Relaxed surfaces of Ti3Ta2C4 (C2/m)

Miller indices refer to the conventional cell with roughly a = 10.3 Å, b = 3.1 Å, c = 7.6 Å, beta = 121.4°. A slab's termination, or an adsorbate's site, needn't be the most stable one. Unless it was free, the lattice is the bulk crystal's, which may come from another functional.

A (31-2) slab (20 C, 10 Ta and 15 Ti atoms), relaxed in PBEsol:
45
Lattice="6.7631 0 0 -0.1317 6.9163 0 0 0 23.9093" pbc="T T F"
C 2.035 0.711 7.477
C 6.044 2.071 7.508
C 0.585 4.825 7.478
C 4.574 6.171 7.525
Ti 2.522 5.672 7.579
Ti 4.086 1.243 7.686
Ta 1.254 2.738 7.679
Ta 5.364 4.166 7.687
Ti -0.127 6.896 7.673
Ti 1.989 0.738 9.66
C 1.329 2.751 9.746
C 4.018 1.338 9.767
Ti 6.057 2.021 9.799
C 5.34 4.11 9.763
Ta 0.598 4.818 9.774
Ta 4.635 6.216 9.791
C -0.112 6.903 9.753
Ti 3.391 3.313 9.87
Ti 1.271 2.807 11.825
C 6.076 2.041 11.943
Ta -0.11 6.852 11.945
Ta 4.062 1.342 11.964
C 3.311 3.401 11.955
Ti 5.357 4.097 11.955
C 0.64 4.792 11.955
C 4.639 6.153 11.966
Ti 2.681 5.387 12.084
Ti 0.561 4.881 14.039
Ta 6.08 1.977 14.118
Ta 3.354 3.375 14.136
C 5.375 4.084 14.146
Ti 4.658 6.173 14.111
C -0.066 6.855 14.142
Ti 2.094 0.539 14.249
C 4.064 1.291 14.156
C 2.623 5.443 14.163
Ti 6.761 0.034 16.223
Ti 4.079 1.298 16.236
Ta 5.351 4.028 16.222
Ta 2.698 5.456 16.231
Ti 1.43 2.521 16.331
C 2.049 0.566 16.432
C 6.141 2.022 16.384
C 3.366 3.369 16.431
C 4.671 6.122 16.401

A (31-2) slab with C2Ta2Ti3 beyond the crystal's formula (38 C, 20 Ta and 30 Ti atoms), relaxed in PBEsol:
88
Lattice="6.9176 0 0 0.2575 13.5238 0 0 0 23.9093" pbc="T T F"
C 4.948 6.114 7.448
C 2.082 0.675 7.506
C 6.205 2.068 7.526
C 0.797 4.724 7.488
C 2.206 7.442 7.5
C 0.91 11.461 7.476
C 5.075 12.829 7.484
Ti 5.735 4.13 7.589
Ti 5.856 10.918 7.626
Ta 4.188 1.308 7.687
Ti 1.287 2.65 7.685
Ta 2.865 5.438 7.687
Ti 0.143 6.69 7.667
Ta 4.221 8.08 7.678
Ti 1.513 9.462 7.713
Ta 2.961 12.205 7.679
Ti 7.158 13.518 7.676
Ti 0.828 4.758 9.669
C 7.03 6.747 9.747
Ti 0.951 11.517 9.676
Ti 2.036 0.663 9.795
C 4.135 1.343 9.761
Ta 6.254 2.006 9.793
C 1.391 2.716 9.767
C 2.854 5.379 9.754
Ta 4.94 6.086 9.761
Ti 2.16 7.43 9.803
C 4.265 8.112 9.757
Ta 6.378 8.785 9.831
C 1.507 9.483 9.786
C 2.979 12.141 9.752
Ta 5.065 12.83 9.777
C 7.161 13.507 9.759
Ti 3.379 3.311 9.864
Ti 3.503 10.066 9.874
Ti 2.915 5.433 11.82
Ti 3.037 12.198 11.831
C 2.053 0.649 11.944
C 4.909 6.032 11.943
Ta 6.977 6.741 11.935
Ta 7.109 13.507 11.95
Ti 4.123 1.327 11.955
C 6.193 2.005 11.965
Ta 1.394 2.672 11.96
C 3.468 3.385 11.951
C 2.18 7.408 11.952
Ti 4.252 8.089 11.955
C 6.323 8.77 11.957
Ta 1.526 9.438 11.974
C 3.594 10.147 11.966
C 5.035 12.794 11.959
Ti 5.466 3.981 12.078
Ti 5.588 10.745 12.089
Ti 5 6.113 14.036
Ti 5.124 12.867 14.046
Ta 1.992 0.648 14.116
C 4.11 1.312 14.148
Ti 6.21 1.991 14.114
Ta 3.439 3.349 14.133
C 6.996 6.695 14.124
Ta 2.125 7.393 14.079
Ti 6.343 8.749 14.107
Ta 3.563 10.092 14.148
C 7.112 13.463 14.143
C 1.342 2.671 14.15
C 5.524 4.038 14.157
Ti 0.635 4.662 14.234
C 4.239 8.066 14.153
C 1.473 9.432 14.163
C 5.649 10.8 14.155
Ti 0.758 11.421 14.24
Ti 0.041 0.004 16.224
Ta 4.058 1.347 16.222
Ti 1.345 2.661 16.233
Ta 5.542 3.973 16.23
Ti 6.991 6.716 16.197
Ta 4.282 8.098 16.231
Ti 1.442 9.489 16.242
Ta 5.639 10.741 16.222
Ti 2.648 5.26 16.284
Ti 2.769 12.049 16.32
C 2.04 0.587 16.384
C 6.164 1.979 16.404
C 3.428 3.349 16.426
C 0.676 4.718 16.433
C 6.297 8.736 16.409
C 0.789 11.454 16.421
C 3.555 10.064 16.461

A (31-2) slab with C2Ta2Ti3 beyond the crystal's formula (18 C, 10 Ta and 15 Ti atoms), relaxed in PBEsol:
43
Lattice="6.7631 0 0 -0.1317 6.9163 0 0 0 23.9093" pbc="T T F"
C 2.044 0.684 7.488
C 6.049 2.055 7.498
C 0.573 4.832 7.454
Ti 2.503 5.614 7.632
Ti 0.082 0.012 7.671
Ti 4.04 1.324 7.714
Ta 1.286 2.751 7.685
Ta 5.381 4.058 7.676
Ti 1.996 0.731 9.683
C 4.02 1.326 9.784
Ti 6.061 2.018 9.802
C 1.335 2.745 9.759
C 5.337 4.105 9.753
Ta 0.589 4.822 9.764
Ta 4.624 6.206 9.829
C -0.118 6.898 9.752
Ti 3.395 3.314 9.87
Ti 1.277 2.808 11.827
C 0.637 4.791 11.947
Ta -0.112 6.845 11.94
Ta 4.064 1.348 11.97
C 6.078 2.038 11.955
C 3.314 3.402 11.962
Ti 5.357 4.097 11.955
C 4.637 6.156 11.955
Ti 2.675 5.385 12.083
Ti 0.557 4.88 14.039
Ta 6.091 1.988 14.08
Ta 3.363 3.372 14.145
C 2.617 5.448 14.15
Ti 4.654 6.175 14.107
C -0.068 6.868 14.126
Ti 2.088 0.547 14.227
C 4.069 1.296 14.157
C 5.378 4.089 14.156
Ti 4.002 1.265 16.238
Ta 5.334 4.135 16.233
Ta 2.665 5.443 16.224
Ti -0.089 6.87 16.196
Ti 1.449 2.579 16.277
C 2.039 0.594 16.421
C 4.666 6.138 16.411
C 3.379 3.361 16.456
